Relaxed surfaces of Ge2As2Te5 (P-3m1)

Miller indices refer to the conventional cell with roughly a = 4.1 Å, c = 17.0 Å. A slab's termination, or an adsorbate's site, needn't be the most stable one. Unless it was free, the lattice is the bulk crystal's, which may come from another functional.

A (0001) slab (2 As, 2 Ge and 5 Te atoms), relaxed in RPBE:
9
Lattice="4.1536 0 0 -2.0768 3.5971 0 0 0 28.0392" pbc="T T F"
Te 2.077 1.199 6.982
As 0 0 8.528
Te 0 2.398 10.444
Ge 2.077 1.199 12.195
Te 0 0 14.02
Ge 0 2.398 15.844
Te 2.077 1.199 17.596
As 0 0 19.511
Te 0 2.398 21.057

A (0001) slab with N added as an adsorbate (6 As, 6 Ge, 1 N and 15 Te atoms), relaxed in RPBE with the first 18 atoms held:
28
Lattice="0 7.1942 0 -6.2303 3.5971 0 0 0 28.0392" pbc="T T F"
Te -2.077 1.199 5.732
Te -4.154 4.796 5.732
Te 0 4.796 5.732
As 0 0 7.278
As -2.077 3.597 7.278
As -4.154 7.194 7.278
Te -4.154 2.398 9.194
Te 0 2.398 9.194
Te -2.077 5.995 9.194
Ge -2.077 1.199 10.945
Ge -4.154 4.796 10.945
Ge 0 4.796 10.945
Te 0 0 12.77
Te -2.077 3.597 12.77
Te -4.154 7.194 12.77
Ge -4.154 2.398 14.594
Ge 0 2.398 14.594
Ge -2.077 5.995 14.594
Te -2.046 1.198 16.281
Te -4.187 4.794 16.287
Te -0.001 4.791 16.269
As -2.081 3.707 18.215
As -4.137 7.302 18.215
As -6.213 3.68 18.814
Te -3.937 2.289 19.842
Te -2.286 5.888 19.839
Te -6.227 6.719 20.097
N -6.207 4.741 20.256

A (0001) slab with N added as an adsorbate (6 As, 6 Ge, 1 N and 15 Te atoms), relaxed in RPBE with the first 18 atoms held:
28
Lattice="0 7.1942 0 -6.2303 3.5971 0 0 0 28.0392" pbc="T T F"
Te -2.077 1.199 5.732
Te -4.154 4.796 5.732
Te 0 4.796 5.732
As 0 0 7.278
As -2.077 3.597 7.278
As -4.154 7.194 7.278
Te -4.154 2.398 9.194
Te 0 2.398 9.194
Te -2.077 5.995 9.194
Ge -2.077 1.199 10.945
Ge -4.154 4.796 10.945
Ge 0 4.796 10.945
Te 0 0 12.77
Te -2.077 3.597 12.77
Te -4.154 7.194 12.77
Ge -4.154 2.398 14.594
Ge 0 2.398 14.594
Ge -2.077 5.995 14.594
Te -2.037 1.192 16.313
Te -4.161 4.803 16.268
Te -6.227 8.39 16.251
As -2.179 3.716 18.232
As -4.23 7.333 18.252
As -0.27 7.29 18.827
Te -3.958 2.32 19.854
Te -2.388 5.875 19.898
Te -0.029 3.135 20.135
N -0.441 1.185 20.227

A (0001) slab with N added as an adsorbate (6 As, 6 Ge, 1 N and 15 Te atoms), relaxed in RPBE with the first 18 atoms held:
28
Lattice="0 7.1942 0 -6.2303 3.5971 0 0 0 28.0392" pbc="T T F"
Te -2.077 1.199 5.732
Te -4.154 4.796 5.732
Te 0 4.796 5.732
As 0 0 7.278
As -2.077 3.597 7.278
As -4.154 7.194 7.278
Te -4.154 2.398 9.194
Te 0 2.398 9.194
Te -2.077 5.995 9.194
Ge -2.077 1.199 10.945
Ge -4.154 4.796 10.945
Ge 0 4.796 10.945
Te 0 0 12.77
Te -2.077 3.597 12.77
Te -4.154 7.194 12.77
Ge -4.154 2.398 14.594
Ge 0 2.398 14.594
Ge -2.077 5.995 14.594
Te -4.18 4.781 16.323
Te -0.029 4.783 16.339
Te -2.1 8.374 16.327
As -1.794 3.777 18.174
As -6.157 3.83 18.363
As -3.94 7.167 18.367
Te -4.432 9.44 19.94
Te -1.712 5.914 19.957
Te -6.131 6.375 19.958
N -6.086 8.499 20.733

A (0001) slab with N added as an adsorbate (6 As, 6 Ge, 1 N and 15 Te atoms), relaxed in RPBE with the first 18 atoms held:
28
Lattice="0 7.1942 0 -6.2303 3.5971 0 0 0 28.0392" pbc="T T F"
Te -2.077 1.199 5.732
Te -4.154 4.796 5.732
Te 0 4.796 5.732
As 0 0 7.278
As -2.077 3.597 7.278
As -4.154 7.194 7.278
Te -4.154 2.398 9.194
Te 0 2.398 9.194
Te -2.077 5.995 9.194
Ge -2.077 1.199 10.945
Ge -4.154 4.796 10.945
Ge 0 4.796 10.945
Te 0 0 12.77
Te -2.077 3.597 12.77
Te -4.154 7.194 12.77
Ge -4.154 2.398 14.594
Ge 0 2.398 14.594
Ge -2.077 5.995 14.594
Te -2.079 1.2 16.122
Te -4.153 4.796 16.123
Te 0.001 4.796 16.123
N -0.485 0.317 20.763
As -0.485 2.123 21.476
As -5.154 3.012 21.47
As -2.05 6.608 21.476
Te -2.565 1.518 23.095
Te -4.633 5.114 23.094
Te -0.483 5.108 23.094

A (0001) slab (6 As, 6 Ge and 15 Te atoms), relaxed in RPBE with the first 18 atoms held:
27
Lattice="0 7.1942 0 -6.2303 3.5971 0 0 0 28.0392" pbc="T T F"
Te -2.077 1.199 5.732
Te -4.154 4.796 5.732
Te 0 4.796 5.732
As 0 0 7.278
As -2.077 3.597 7.278
As -4.154 7.194 7.278
Te -4.154 2.398 9.194
Te 0 2.398 9.194
Te -2.077 5.995 9.194
Ge -2.077 1.199 10.945
Ge -4.154 4.796 10.945
Ge 0 4.796 10.945
Te 0 0 12.77
Te -2.077 3.597 12.77
Te -4.154 7.194 12.77
Ge -4.154 2.398 14.594
Ge 0 2.398 14.594
Ge -2.077 5.995 14.594
Te -2.075 1.202 16.38
Te -4.154 4.792 16.376
Te -0.005 4.799 16.384
As -2.075 3.593 18.264
As -4.149 7.191 18.286
As -6.226 10.788 18.272
Te -6.224 5.991 19.822
Te -2.073 5.989 19.823
Te -4.151 9.584 19.825

A (0001) slab with C added as an adsorbate (6 As, 1 C, 6 Ge and 15 Te atoms), relaxed in RPBE with the first 18 atoms held:
28
Lattice="0 7.1942 0 -6.2303 3.5971 0 0 0 28.0392" pbc="T T F"
Te -2.077 1.199 5.732
Te -4.154 4.796 5.732
Te 0 4.796 5.732
As 0 0 7.278
As -2.077 3.597 7.278
As -4.154 7.194 7.278
Te -4.154 2.398 9.194
Te 0 2.398 9.194
Te -2.077 5.995 9.194
Ge -2.077 1.199 10.945
Ge -4.154 4.796 10.945
Ge 0 4.796 10.945
Te 0 0 12.77
Te -2.077 3.597 12.77
Te -4.154 7.194 12.77
Ge -4.154 2.398 14.594
Ge 0 2.398 14.594
Ge -2.077 5.995 14.594
Te -4.158 4.792 16.176
Te -6.229 8.425 16.375
Te -2.113 8.395 16.76
As -6.225 10.693 17.784
As -3.697 7.246 18.962
As -1.072 3.583 19.893
Te -1.295 6.166 20.219
C -4.07 8.501 20.283
Te -3.548 3.264 20.844
Te -5.044 7.102 21.557

A (0001) slab with C added as an adsorbate (6 As, 1 C, 6 Ge and 15 Te atoms), relaxed in RPBE with the first 18 atoms held:
28
Lattice="0 7.1942 0 -6.2303 3.5971 0 0 0 28.0392" pbc="T T F"
Te -2.077 1.199 5.732
Te -4.154 4.796 5.732
Te 0 4.796 5.732
As 0 0 7.278
As -2.077 3.597 7.278
As -4.154 7.194 7.278
Te -4.154 2.398 9.194
Te 0 2.398 9.194
Te -2.077 5.995 9.194
Ge -2.077 1.199 10.945
Ge -4.154 4.796 10.945
Ge 0 4.796 10.945
Te 0 0 12.77
Te -2.077 3.597 12.77
Te -4.154 7.194 12.77
Ge -4.154 2.398 14.594
Ge 0 2.398 14.594
Ge -2.077 5.995 14.594
Te -4.155 4.804 16.381
Te -6.223 8.389 16.386
Te -2.083 8.389 16.385
As -4.153 7.194 17.542
Te -3.558 3.703 21.415
As -5.941 4.176 22.352
As -1.909 4.417 23.34
C -5.593 5.146 23.871
Te -3.757 5.591 24.803
Te -1.118 2.249 24.907

A (0001) slab with C added as an adsorbate (6 As, 1 C, 6 Ge and 15 Te atoms, net moment 1.4 μB), relaxed in RPBE with the first 18 atoms held:
28
Lattice="0 7.1942 0 -6.2303 3.5971 0 0 0 28.0392" pbc="T T F"
Te -2.077 1.199 5.732
Te -4.154 4.796 5.732
Te 0 4.796 5.732
As 0 0 7.278
As -2.077 3.597 7.278
As -4.154 7.194 7.278
Te -4.154 2.398 9.194
Te 0 2.398 9.194
Te -2.077 5.995 9.194
Ge -2.077 1.199 10.945
Ge -4.154 4.796 10.945
Ge 0 4.796 10.945
Te 0 0 12.77
Te -2.077 3.597 12.77
Te -4.154 7.194 12.77
Ge -4.154 2.398 14.594
Ge 0 2.398 14.594
Ge -2.077 5.995 14.594
Te -0.009 4.792 16.296
Te -2.077 1.199 16.364
Te -4.152 4.797 16.364
As -2.042 3.624 18.182
As -6.203 3.705 18.225
As -4.06 7.178 18.219
Te -1.801 5.879 19.898
Te -6.197 6.299 19.904
Te -4.371 9.471 19.869
C -6.185 8.426 20.454

A (0001) slab with C added as an adsorbate (6 As, 1 C, 6 Ge and 15 Te atoms), relaxed in RPBE with the first 18 atoms held:
28
Lattice="0 7.1942 0 -6.2303 3.5971 0 0 0 28.0392" pbc="T T F"
Te -2.077 1.199 5.732
Te -4.154 4.796 5.732
Te 0 4.796 5.732
As 0 0 7.278
As -2.077 3.597 7.278
As -4.154 7.194 7.278
Te -4.154 2.398 9.194
Te 0 2.398 9.194
Te -2.077 5.995 9.194
Ge -2.077 1.199 10.945
Ge -4.154 4.796 10.945
Ge 0 4.796 10.945
Te 0 0 12.77
Te -2.077 3.597 12.77
Te -4.154 7.194 12.77
Ge -4.154 2.398 14.594
Ge 0 2.398 14.594
Ge -2.077 5.995 14.594
Te -2.073 1.199 16.211
Te -4.156 4.797 16.167
Te -0.001 4.795 16.167
C -2.056 1.198 18.392
As -0.412 0.249 19.157
As -2.057 3.094 19.16
As -3.694 7.446 19.158
Te -4.087 2.369 20.775
Te -0.027 2.368 20.771
Te -2.054 6.051 20.774

A (0001) slab with H added as an adsorbate (6 As, 6 Ge, 1 H and 15 Te atoms), relaxed in RPBE with the first 18 atoms held:
28
Lattice="0 7.1942 0 -6.2303 3.5971 0 0 0 28.0392" pbc="T T F"
Te -2.077 1.199 5.732
Te -4.154 4.796 5.732
Te 0 4.796 5.732
As 0 0 7.278
As -2.077 3.597 7.278
As -4.154 7.194 7.278
Te -4.154 2.398 9.194
Te 0 2.398 9.194
Te -2.077 5.995 9.194
Ge -2.077 1.199 10.945
Ge -4.154 4.796 10.945
Ge 0 4.796 10.945
Te 0 0 12.77
Te -2.077 3.597 12.77
Te -4.154 7.194 12.77
Ge -4.154 2.398 14.594
Ge 0 2.398 14.594
Ge -2.077 5.995 14.594
Te -2.083 1.204 16.264
Te -4.148 4.799 16.263
Te -6.229 8.385 16.264
As -2.074 3.596 18.193
As -4.153 7.197 18.193
As -0.005 7.191 19.55
Te -0.001 2.854 19.939
Te -2.477 5.764 19.942
Te -3.759 9.363 19.939
H -6.227 3.599 21.091

A (0001) slab with H added as an adsorbate (6 As, 6 Ge, 1 H and 15 Te atoms), relaxed in RPBE with the first 18 atoms held:
28
Lattice="0 7.1942 0 -6.2303 3.5971 0 0 0 28.0392" pbc="T T F"
Te -2.077 1.199 5.732
Te -4.154 4.796 5.732
Te 0 4.796 5.732
As 0 0 7.278
As -2.077 3.597 7.278
As -4.154 7.194 7.278
Te -4.154 2.398 9.194
Te 0 2.398 9.194
Te -2.077 5.995 9.194
Ge -2.077 1.199 10.945
Ge -4.154 4.796 10.945
Ge 0 4.796 10.945
Te 0 0 12.77
Te -2.077 3.597 12.77
Te -4.154 7.194 12.77
Ge -4.154 2.398 14.594
Ge 0 2.398 14.594
Ge -2.077 5.995 14.594
Te -2.104 1.215 16.135
Te -4.213 4.806 16.348
Te -0.037 4.841 16.348
As -5.019 2.897 18.048
H -0.104 0.06 18.338
As -0.976 2.958 21.812
As -3.05 6.559 21.812
Te -2.739 1.581 23.241
Te -1.283 5.179 23.234
Te -5.127 5.713 23.233

A (0001) slab with H added as an adsorbate (6 As, 6 Ge, 1 H and 15 Te atoms, net moment 1 μB), relaxed in RPBE with the first 18 atoms held:
28
Lattice="0 7.1942 0 -6.2303 3.5971 0 0 0 28.0392" pbc="T T F"
Te -2.077 1.199 5.732
Te -4.154 4.796 5.732
Te 0 4.796 5.732
As 0 0 7.278
As -2.077 3.597 7.278
As -4.154 7.194 7.278
Te -4.154 2.398 9.194
Te 0 2.398 9.194
Te -2.077 5.995 9.194
Ge -2.077 1.199 10.945
Ge -4.154 4.796 10.945
Ge 0 4.796 10.945
Te 0 0 12.77
Te -2.077 3.597 12.77
Te -4.154 7.194 12.77
Ge -4.154 2.398 14.594
Ge 0 2.398 14.594
Ge -2.077 5.995 14.594
Te 0 4.759 16.339
Te -4.14 4.793 16.394
Te -2.089 8.392 16.391
As -2.141 3.631 18.261
As -0.002 7.052 18.254
As -4.096 7.227 18.268
Te -4.159 2.444 19.801
Te -2.072 6.04 19.801
Te -6.227 6.212 20.045
H -6.229 7.757 20.797

A (0001) slab (2 As, 2 Ge and 5 Te atoms), relaxed in r2SCAN+rVV10:
9
Lattice="4.1174 0 0 -2.0587 3.5658 0 0 0 27.9906" pbc="T T F"
Te 2.059 1.189 7.134
As 0 0 8.655
Te 0 2.377 10.528
Ge 2.059 1.189 12.221
Te 0 0 13.995
Ge 0 2.377 15.77
Te 2.059 1.189 17.463
As 0 0 19.336
Te 0 2.377 20.857
